Relaxed structures: Im-3m Na(110) on Pm-3m Ni3Si(110)

4 cells of Na(110) on 3 of Ni3Si(110), with [1-10] along [1-11]; the film is strained by +1.2% and +1.2% in the plane and −0.8% along its normal. The learned potential PET-MAD placed the film on the substrate, for up to three pairs of terminations. DFT then relaxed up to 6 Å on each side of the interface, with the rest of the substrate held and the rest of the film rigid, and the same atoms of each slab alone.

The interface (Na16Ni45Si15), relaxed in r2SCAN+rVV10:
76
Lattice="3.4579 4.8902 0 -6.9158 4.8902 0 0 0 34.56" pbc="T T F"
Ni -0.001 0.004 6.522
Ni -3.458 4.894 6.522
Ni -0.001 4.894 6.522
Si -3.457 2.448 6.62
Si 0.001 2.448 6.62
Si -3.457 7.338 6.62
Ni -1.729 1.234 7.63
Ni -1.73 3.662 7.629
Ni 1.728 3.662 7.629
Ni -5.187 6.124 7.63
Ni -1.729 6.124 7.63
Ni -1.73 8.552 7.629
Si 0.002 0.002 8.885
Ni -3.458 2.447 8.936
Ni 0 2.447 8.936
Si -3.456 4.892 8.885
Si 0.002 4.892 8.885
Ni -3.458 7.337 8.936
Ni -5.187 3.673 10.11
Ni -1.729 3.673 10.11
Ni 1.729 3.673 10.11
Ni -5.187 6.108 10.11
Ni -1.729 6.108 10.11
Ni 1.728 6.108 10.11
Ni 0 0 11.331
Si -3.458 2.445 11.331
Si 0 2.445 11.331
Ni -3.458 4.89 11.331
Ni 0 4.89 11.331
Si -3.458 7.335 11.331
Ni -1.733 1.23 12.535
Ni -1.731 3.666 12.545
Ni 1.727 3.676 12.544
Ni -5.187 6.107 12.54
Ni -1.725 6.111 12.546
Ni -1.725 8.552 12.534
Si -0.001 0.003 13.785
Ni 0.018 2.439 13.773
Si -3.452 4.88 13.779
Si -0.005 4.896 13.781
Ni -3.471 7.338 13.762
Ni -0.005 7.336 13.804
Ni -1.713 1.214 14.947
Ni -1.693 3.655 14.967
Ni 1.73 3.676 14.985
Ni -5.17 6.101 14.978
Ni -1.767 6.116 14.975
Ni -1.761 8.568 14.95
Ni -3.437 4.792 16.211
Ni -0.019 4.953 16.206
Si -3.485 7.368 16.232
Ni -0.001 0.027 16.28
Si 0.048 2.414 16.253
Si -0.023 7.332 16.295
Ni -1.75 1.274 17.318
Ni -1.763 8.517 17.329
Ni -1.62 3.615 17.354
Ni 1.654 3.657 17.376
Ni -5.055 6.118 17.369
Ni -1.839 6.143 17.37
Na -3.452 4.231 19.349
Na -0.006 5.249 19.343
Na 0.014 1.613 19.403
Na -3.463 7.755 19.448
Na -1.726 2.882 22.446
Na 1.729 4.109 22.492
Na -5.17 5.329 22.488
Na -1.703 6.552 22.47
Na 0.009 1.657 25.511
Na -3.449 4.103 25.511
Na 0.009 5.325 25.511
Na -3.449 7.77 25.511
Na -1.72 2.884 28.442
Na 1.738 4.107 28.442
Na -5.178 5.329 28.442
Na -1.72 6.552 28.442

The strained slab of Im-3m Na(110) alone (Na16), relaxed in r2SCAN+rVV10:
16
Lattice="3.4579 4.8902 0 -6.9158 4.8902 0 0 0 22.4" pbc="T T F"
Na 0.001 5.327 6.733
Na -3.453 7.769 6.743
Na 0.005 1.656 6.771
Na -3.461 4.104 6.771
Na -1.729 2.878 9.71
Na 1.723 4.099 9.691
Na -5.182 5.323 9.714
Na -1.725 6.543 9.689
Na 0.006 1.662 12.641
Na -3.452 4.107 12.641
Na 0.006 5.33 12.641
Na -3.452 7.775 12.641
Na -1.722 2.889 15.572
Na 1.735 4.112 15.572
Na -5.18 5.334 15.572
Na -1.722 6.557 15.572

The interface (Na16Ni45Si15), relaxed in r2SCAN+rVV10:
76
Lattice="3.4579 4.8902 0 -6.9158 4.8902 0 0 0 35.84" pbc="T T F"
Ni -5.185 3.703 7.05
Ni -1.727 3.703 7.05
Ni 1.731 3.703 7.05
Ni -5.186 6.084 7.05
Ni -1.728 6.084 7.05
Ni 1.73 6.084 7.05
Si 0.003 0.003 8.108
Si -3.455 4.893 8.108
Si 0.003 4.893 8.108
Ni -3.457 2.448 8.19
Ni 0.001 2.448 8.19
Ni -3.457 7.338 8.19
Ni -1.729 1.224 9.411
Ni -5.186 3.669 9.412
Ni -1.728 3.669 9.412
Ni 1.73 3.669 9.412
Ni -5.187 6.115 9.411
Ni -1.729 6.115 9.411
Ni 0 0.001 10.603
Si -3.455 2.446 10.604
Si 0.002 2.446 10.604
Ni -3.458 4.891 10.603
Ni 0 4.891 10.603
Si -3.455 7.337 10.604
Ni -1.729 1.223 11.823
Ni -5.187 3.668 11.823
Ni -1.729 3.668 11.823
Ni 1.729 3.668 11.823
Ni -5.187 6.113 11.823
Ni -1.729 6.113 11.823
Si 0 0 13.011
Ni -3.458 2.446 13.048
Ni 0.002 2.441 13.049
Si -3.457 4.89 13.014
Si 0 4.89 13.015
Ni -3.459 7.338 13.048
Ni -1.73 1.224 14.273
Ni -1.72 3.665 14.273
Ni 1.722 3.668 14.272
Ni -5.178 6.111 14.273
Ni -1.735 6.112 14.273
Ni -1.731 8.555 14.273
Ni -0.002 0.003 15.444
Si 0.005 2.442 15.467
Ni -3.453 4.87 15.458
Ni -0.003 4.904 15.461
Si -3.462 7.336 15.468
Si -0.001 7.334 15.452
Ni 1.716 3.676 16.75
Ni -5.166 6.101 16.75
Ni -1.722 1.227 16.765
Ni -1.698 3.659 16.764
Ni -1.757 6.115 16.76
Ni -1.747 8.554 16.762
Si 3.452 4.892 17.726
Si -3.433 4.864 17.758
Si -0.019 4.909 17.764
Ni -0.01 7.339 17.842
Ni 0.052 2.421 17.908
Ni -3.5 7.35 17.919
Na -1.744 2.965 19.936
Na -1.716 6.584 19.935
Na 1.746 4.043 19.964
Na -5.205 5.511 19.978
Na -0.068 1.649 23.001
Na -3.513 4.087 22.987
Na -0.05 5.304 22.988
Na -3.498 7.746 22.99
Na -1.799 2.841 26.004
Na 1.658 4.063 26.004
Na -5.257 5.286 26.004
Na -1.799 6.508 26.004
Na -0.07 1.622 28.935
Na -3.528 4.067 28.935
Na -0.07 5.29 28.935
Na -3.528 7.735 28.935

The interface (Na16Ni45Si15), relaxed in r2SCAN+rVV10:
76
Lattice="3.4579 4.8902 0 -6.9158 4.8902 0 0 0 35.84" pbc="T T F"
Ni -5.186 4.085 6.834
Ni -1.728 4.085 6.834
Ni 1.73 4.085 6.834
Ni -3.457 2.481 7.813
Ni 0.001 2.481 7.813
Ni -3.457 7.371 7.813
Si 0.001 0.057 7.916
Si -3.457 4.947 7.916
Si 0.001 4.947 7.916
Ni -5.187 6.068 8.943
Ni -1.729 6.068 8.943
Ni 1.728 6.068 8.943
Ni -1.729 3.602 9.11
Ni 1.729 3.602 9.11
Ni -1.729 8.492 9.11
Ni -0.001 0.012 10.275
Si 0.002 2.437 10.252
Ni -3.459 4.903 10.275
Ni -0.001 4.903 10.275
Si -3.455 7.327 10.252
Si 0.002 7.327 10.252
Ni -1.729 1.244 11.454
Ni -5.187 3.684 11.504
Ni -1.729 3.684 11.504
Ni 1.729 3.684 11.504
Ni -5.187 6.135 11.454
Ni -1.729 6.135 11.454
Si 0 0 12.696
Ni -3.458 2.445 12.696
Ni 0 2.445 12.696
Si -3.458 4.89 12.696
Si 0 4.89 12.696
Ni -3.458 7.335 12.696
Ni -5.19 3.68 13.895
Ni -1.722 3.685 13.895
Ni 1.726 3.689 13.893
Ni -5.191 6.135 13.937
Ni -1.733 6.135 13.939
Ni -1.722 1.248 13.951
Ni 0.004 0.006 15.147
Si -0.002 2.436 15.149
Ni -3.462 4.898 15.12
Ni -0.001 4.924 15.14
Si -3.464 7.333 15.149
Si 0.005 7.326 15.13
Ni -1.713 3.597 16.291
Ni 1.713 3.596 16.285
Ni -1.734 8.496 16.296
Ni 1.77 6.03 16.501
Ni -5.185 6.078 16.461
Ni -1.768 6.07 16.474
Si -3.485 4.915 17.448
Ni -3.436 2.444 17.532
Si -0.054 4.919 17.49
Ni 0.014 2.485 17.646
Si -6.829 4.931 17.562
Ni -3.486 7.413 17.647
Ni -5.086 3.879 18.638
Ni -1.81 4.06 18.625
Ni 1.72 4.194 18.578
Na 0.03 6.561 20.146
Na -3.614 5.999 20.158
Na 0.041 2.776 20.423
Na -3.447 9.225 20.745
Na -1.845 4.281 22.99
Na 1.599 5.483 23.445
Na -1.672 7.899 23.36
Na -5.201 6.697 23.49
Na -0.052 3.017 26.387
Na -3.51 5.462 26.387
Na -0.052 6.685 26.387
Na -3.51 9.13 26.387
Na -1.781 4.244 29.317
Na 1.677 5.466 29.317
Na -5.239 6.689 29.317
Na -1.781 7.911 29.317
